Crystal record: Cs2RbNa3As2 (R-3m)

Cs2RbNa3As2 was built from Cs3Na3As2 (R-3m; itself a constructed crystal) by replacing 33.3% of the Cs by Rb in an ordered pattern.

Method
The geometry is from HSE06 (our DFT code, 420 eV cutoff) under symmetry constraints. Values from r2SCAN (our DFT code), r2SCAN+SOC (our DFT code) and the machine-learned potential SevenNet-l3i5 follow a separate relaxation.

Computing times, on virtual CPUs of a shared AMD EPYC server
Method | k-points | One run
HSE06 (our DFT code) | 5×5×5 | 34 s on 6 CPUs
r2SCAN (our DFT code) | 5×5×5 | 59 s on 1 CPU
r2SCAN+SOC (our DFT code) | 5×5×5 | 49 s on 2 CPUs
OFR2 (VASP) | 5×5×5 | not given
N12-SX (VASP) | 3×3×3 | not given
SevenNet-l3i5 | n/a | under 1 s on 1 CPU
One run is the wall time to compute the 8-atom cell from scratch, at fixed geometry with those k-points, plus any analysis of its bands, orbitals and charges, which differs between methods. Semilocal runs correct the energies, forces and stresses of N12-SX (VASP) for a coarse k-mesh, and a single run's time leaves them out.

A machine-learned potential finds that this structure, once disturbed, distorts and gains at least 9 meV per atom.

Properties
Property | HSE06 | r2SCAN | r2SCAN+SOC | SevenNet-l3i5
Band gap (eV) | 0.62 | 0.50 | 0.50 | n/a
Formation energy (eV/atom) | −0.350 | −0.434 | −0.435 | −0.297
Volume per atom (Å³) | 40.41 | 40.24 | 40.23 | 40.46
Bulk modulus (GPa) | n/a | n/a | n/a | 12
Harmonic-mean electron mass (m_e) | n/a | 0.165 | 0.164 | n/a

In HSE06 the gap is indirect. All-electron PBEsol in the program FLEUR disagrees on the band gap, giving 0.11 eV. Local-orbital LDA in the program SIESTA disagrees on the band gap, giving 0.12 eV.

Stability
At 0 K, HSE06 finds no imaginary vibration at the zone centre, though PBEsol in our DFT code finds almost no stiffness against one strain.

Structure
The crystal is trigonal, R-3m (No. 166, hexagonal axes), with a = 6.708 Å, c = 24.894 Å. Its sites are Na 9d (0, 1/2, 1/2); As 6c (0, 0, 0.2506); Rb 3a (0, 0, 0); Cs 6c (0, 0, 0.3936).